Relaxed structures from a DFT study of H2S adsorbed on Si(100)-(2×1), with one NH2 and one H on each dimer, and every NH2 on the same side of the row

They can include metastable forms and reference structures, such as a clean host or a free molecule. Learned potentials proposed many of the starting structures, and made any amorphous part.

A slab (H30N4SSi56), relaxed in r2SCAN+rVV10 with the first 32 atoms held:
91
Lattice="10.8715 0 0 0 10.8715 0 0 0 28" pbc="T T F"
H 0.806 0.806 5.006
H 6.239 0.804 5
H 1.912 1.912 5.006
H 7.35 1.914 5
H 3.524 3.524 5.006
H 8.957 3.522 5
H 4.63 4.63 5.006
H 10.068 4.632 5
H 0.804 6.239 5
H 6.242 6.242 5.006
H 7.348 7.348 5.006
H 1.914 7.35 5
H 3.522 8.957 5
H 8.959 8.959 5.006
H 4.632 10.068 5
H 10.066 10.066 5.006
Si 0 0 5.928
Si 5.436 0 5.928
Si 2.718 2.718 5.928
Si 8.154 2.718 5.928
Si 0 5.436 5.928
Si 5.436 5.436 5.928
Si 2.718 8.154 5.928
Si 8.154 8.154 5.928
Si 4.077 1.359 7.287
Si 9.513 1.359 7.287
Si 1.359 4.077 7.287
Si 6.795 4.077 7.287
Si 4.077 6.795 7.287
Si 9.513 6.795 7.287
Si 1.359 9.513 7.287
Si 6.795 9.513 7.287
Si 8.131 0.025 8.644
Si 5.46 2.699 8.644
Si 10.847 2.741 8.643
Si 8.171 5.414 8.644
Si 2.697 5.46 8.645
Si 0.026 8.133 8.643
Si 5.412 8.176 8.645
Si 2.741 10.844 8.642
Si 1.356 1.353 9.912
Si 4.083 4.085 9.923
Si 6.789 6.793 9.925
Si 9.516 9.515 9.917
Si 6.795 1.361 10.082
Si 9.507 4.077 10.079
Si 1.365 6.8 10.083
Si 4.074 9.508 10.085
Si 0.001 0.001 11.242
Si 2.728 2.704 11.217
Si 8.161 8.15 11.228
Si 5.43 5.444 11.262
Si 8.158 2.714 11.485
Si 0.003 5.434 11.466
Si 2.728 8.146 11.498
Si 5.442 10.862 11.475
Si 9.6 1.296 12.739
Si 4.008 1.424 12.716
Si 1.446 4 12.685
Si 6.725 4.147 12.734
Si 9.45 6.867 12.716
Si 6.889 9.444 12.712
Si 1.286 9.585 12.729
Si 4.168 6.739 12.779
Si 2.211 0.511 13.938
Si 4.919 3.22 13.934
Si 7.661 5.943 13.937
Si 10.358 8.663 13.939
Si 0.529 2.244 13.96
Si 3.206 4.931 13.953
Si 5.987 7.686 14
Si 8.662 10.388 13.971
H 2.592 0.141 15.338
H 5.285 2.828 15.333
H 8.074 5.562 15.327
H 10.736 8.277 15.336
N 0.259 2.787 15.601
N 2.754 5.32 15.605
N 5.786 8.221 15.636
N 8.327 10.866 15.609
H 7.882 0.894 15.737
H 10.505 3.577 15.702
H 2.372 6.247 15.751
H 5.186 9.018 15.804
H 2.132 4.637 16.029
H 7.851 10.176 16.178
H 10.854 2.073 16.264
H 5.651 7.517 16.358
H 6.226 4.766 16.788
H 4.341 5.27 16.859
S 5.425 5.348 17.693

A slab (H30N4SSi56), relaxed in r2SCAN+rVV10 with the first 32 atoms held:
91
Lattice="10.8715 0 0 0 10.8715 0 0 0 28" pbc="T T F"
H 0.806 0.806 5.006
H 6.239 0.804 5
H 1.912 1.912 5.006
H 7.35 1.914 5
H 3.524 3.524 5.006
H 8.957 3.522 5
H 4.63 4.63 5.006
H 10.068 4.632 5
H 0.804 6.239 5
H 6.242 6.242 5.006
H 7.348 7.348 5.006
H 1.914 7.35 5
H 3.522 8.957 5
H 8.959 8.959 5.006
H 4.632 10.068 5
H 10.066 10.066 5.006
Si 0 0 5.928
Si 5.436 0 5.928
Si 2.718 2.718 5.928
Si 8.154 2.718 5.928
Si 0 5.436 5.928
Si 5.436 5.436 5.928
Si 2.718 8.154 5.928
Si 8.154 8.154 5.928
Si 4.077 1.359 7.287
Si 9.513 1.359 7.287
Si 1.359 4.077 7.287
Si 6.795 4.077 7.287
Si 4.077 6.795 7.287
Si 9.513 6.795 7.287
Si 1.359 9.513 7.287
Si 6.795 9.513 7.287
Si 8.13 0.024 8.642
Si 5.454 2.697 8.644
Si 10.85 2.742 8.646
Si 8.179 5.414 8.643
Si 2.694 5.458 8.645
Si 0.023 8.128 8.642
Si 5.413 8.178 8.644
Si 2.741 10.852 8.644
Si 1.364 1.365 9.924
Si 4.071 4.075 9.925
Si 6.798 6.797 9.917
Si 9.511 9.508 9.914
Si 6.792 1.361 10.078
Si 9.518 4.082 10.084
Si 1.355 6.791 10.083
Si 4.076 9.515 10.082
Si 5.443 5.433 11.228
Si 8.158 8.151 11.24
Si 0.01 10.859 11.223
Si 2.713 2.724 11.26
Si 8.157 2.717 11.471
Si 0.008 5.431 11.497
Si 2.722 8.144 11.474
Si 5.442 10.868 11.48
Si 9.596 1.281 12.694
Si 4.011 1.425 12.731
Si 6.734 4.155 12.719
Si 4.172 6.73 12.711
Si 9.439 6.866 12.733
Si 6.882 9.448 12.729
Si 1.29 9.577 12.718
Si 1.441 4.014 12.769
Si 2.195 0.514 13.92
Si 4.938 3.231 13.928
Si 7.641 5.947 13.948
Si 10.362 8.666 13.94
Si 0.462 2.228 13.966
Si 3.253 4.97 13.981
Si 5.949 7.672 13.967
Si 8.673 10.395 13.961
H 2.575 0.102 15.315
H 5.359 2.851 15.32
H 8.008 5.568 15.347
H 10.743 8.297 15.341
N 10.705 2.662 15.52
N 8.375 0.064 15.597
N 3.005 5.524 15.614
N 5.619 8.168 15.605
H 7.785 0.882 15.683
H 2.473 6.378 15.719
H 5.139 9.052 15.716
H 10.143 1.961 15.989
H 0.427 3.147 16.178
H 5.172 7.474 16.192
H 8.039 10.227 16.24
H 2.692 4.843 16.297
H 2.583 1.631 16.781
H 4.073 2.829 17.048
S 2.914 2.574 17.681

A slab (H30N4SSi56), relaxed in r2SCAN+rVV10 with the first 32 atoms held:
91
Lattice="10.8715 0 0 0 10.8715 0 0 0 28" pbc="T T F"
H 0.806 0.806 5.006
H 6.239 0.804 5
H 1.912 1.912 5.006
H 7.35 1.914 5
H 3.524 3.524 5.006
H 8.957 3.522 5
H 4.63 4.63 5.006
H 10.068 4.632 5
H 0.804 6.239 5
H 6.242 6.242 5.006
H 7.348 7.348 5.006
H 1.914 7.35 5
H 3.522 8.957 5
H 8.959 8.959 5.006
H 4.632 10.068 5
H 10.066 10.066 5.006
Si 0 0 5.928
Si 5.436 0 5.928
Si 2.718 2.718 5.928
Si 8.154 2.718 5.928
Si 0 5.436 5.928
Si 5.436 5.436 5.928
Si 2.718 8.154 5.928
Si 8.154 8.154 5.928
Si 4.077 1.359 7.287
Si 9.513 1.359 7.287
Si 1.359 4.077 7.287
Si 6.795 4.077 7.287
Si 4.077 6.795 7.287
Si 9.513 6.795 7.287
Si 1.359 9.513 7.287
Si 6.795 9.513 7.287
Si 8.131 0.022 8.644
Si 5.458 2.693 8.642
Si 10.85 2.74 8.644
Si 8.177 5.415 8.644
Si 2.695 5.46 8.642
Si 0.019 8.133 8.645
Si 5.412 8.178 8.644
Si 2.741 10.85 8.645
Si 1.36 1.36 9.922
Si 4.075 4.075 9.914
Si 6.795 6.799 9.921
Si 9.51 9.514 9.925
Si 6.792 1.355 10.08
Si 9.513 4.076 10.08
Si 1.36 6.797 10.078
Si 4.079 9.514 10.084
Si 2.721 2.72 11.239
Si 5.444 5.423 11.228
Si 8.148 8.159 11.249
Si 0.007 10.866 11.241
Si 8.16 2.705 11.473
Si 0.011 5.43 11.475
Si 2.721 8.152 11.479
Si 5.441 10.866 11.489
Si 9.602 1.293 12.723
Si 4.004 1.43 12.724
Si 1.451 4.018 12.734
Si 6.729 4.136 12.716
Si 4.159 6.714 12.708
Si 9.447 6.86 12.712
Si 1.297 9.584 12.736
Si 6.877 9.453 12.759
Si 2.206 0.519 13.942
Si 4.931 3.222 13.935
Si 7.65 5.939 13.914
Si 5.93 7.647 13.944
Si 10.369 8.647 13.932
Si 0.512 2.242 13.966
Si 3.246 4.954 13.979
Si 8.697 10.38 13.976
H 2.587 0.171 15.345
H 5.313 2.844 15.334
H 8.018 5.572 15.321
H 10.714 8.268 15.337
N 0.194 2.74 15.605
N 2.981 5.465 15.622
N 5.379 8.056 15.559
N 8.466 10.846 15.64
H 10.592 3.628 15.716
H 2.494 6.345 15.765
H 7.765 0.667 15.862
H 5.046 7.25 16.079
H 6.025 8.581 16.135
H 10.613 2.05 16.193
H 2.594 4.769 16.248
H 3.482 8.775 16.354
H 8.491 10.13 16.352
S 2.397 8.754 17.168
H 2.974 7.859 17.988
